Relaxed surfaces of Sc3Mg2Pt3 (P63/mcm)

Miller indices refer to the conventional cell with roughly a = 8.0 Å, c = 5.5 Å. A slab's termination, or an adsorbate's site, needn't be the most stable one. Unless it was free, the lattice is the bulk crystal's, which may come from another functional.

A (21-31) slab (20 Mg, 30 Pt and 30 Sc atoms), relaxed in r2SCAN:
80
Lattice="9.6841 0 0 2.8811 13.2375 0 0 0 26.0729" pbc="T T F"
Mg 6.141 3.011 7.537
Mg 4.512 7.841 7.822
Pt 7.818 11.949 7.758
Sc 9.797 2.623 7.892
Pt 7.254 7.708 8.247
Sc 2.678 0.098 8.426
Pt 10.757 5.036 8.394
Sc 7.145 0.034 8.497
Pt 1.876 8.261 8.541
Sc 9.261 9.799 8.493
Sc 3.225 3.492 8.577
Mg 7.879 5.063 8.612
Pt 5.151 5.363 8.628
Mg 6.174 10.048 8.947
Sc 2.904 10.736 9.083
Pt 4.837 1.424 9.181
Pt 7.897 2.406 9.596
Mg 9.431 6.994 9.833
Sc 2.994 6.36 10.064
Pt 10.49 11.58 10.445
Mg 7.671 11.988 10.354
Sc 6.345 7.244 10.542
Pt 4.169 8.878 10.621
Pt 4.873 11.978 10.553
Sc 5.663 3.8 10.696
Sc 10.27 3.94 10.749
Sc 9.62 0.569 10.756
Pt 8.249 9.347 10.993
Mg 10.997 8.877 11.106
Sc 3.182 1.443 11.379
Mg 6.394 0.717 11.452
Pt 7.938 5.248 11.534
Pt 10.99 6.288 12.162
Mg 2.86 10.847 12.242
Sc 6.017 10.168 12.343
Mg 7.942 2.637 12.646
Pt 1.03 2.211 12.843
Sc 9.382 11.036 12.947
Sc 8.717 7.582 13.013
Pt 7.214 12.723 12.985
Pt 5.143 2.667 13.088
Sc 2.975 4.354 13.126
Sc 3.64 7.808 13.06
Pt 11.327 13.18 13.23
Mg 4.415 12.753 13.426
Sc 6.34 5.222 13.73
Mg 9.497 4.543 13.831
Pt 11.051 9.102 13.911
Pt 4.419 10.143 14.539
Mg 3.082 1.436 14.621
Sc 6.294 0.71 14.694
Mg 11.045 6.513 14.967
Pt 4.108 6.043 15.079
Sc 9.54 1.584 15.317
Sc 11.771 11.451 15.324
Sc 6.695 11.591 15.377
Pt 7.485 3.412 15.52
Pt 8.188 6.512 15.452
Sc 6.013 8.147 15.531
Pt 1.867 3.811 15.628
Mg 4.686 3.402 15.719
Sc 9.363 9.031 16.009
Mg 2.926 8.396 16.24
Pt 4.46 12.984 16.477
Pt 4.639 0.729 16.892
Sc 9.453 4.655 16.99
Mg 6.183 5.342 17.126
Pt 7.206 10.028 17.445
Pt 10.482 7.13 17.532
Mg 4.479 10.328 17.461
Sc 9.132 11.899 17.496
Sc 2.331 2.119 17.576
Sc 6.798 2.055 17.647
Sc 3.096 5.592 17.58
Pt 11.284 10.354 17.679
Pt 5.103 7.683 17.826
Sc 12.244 12.767 18.181
Pt 4.539 3.442 18.315
Mg 7.845 7.55 18.251
Mg 6.216 12.379 18.535
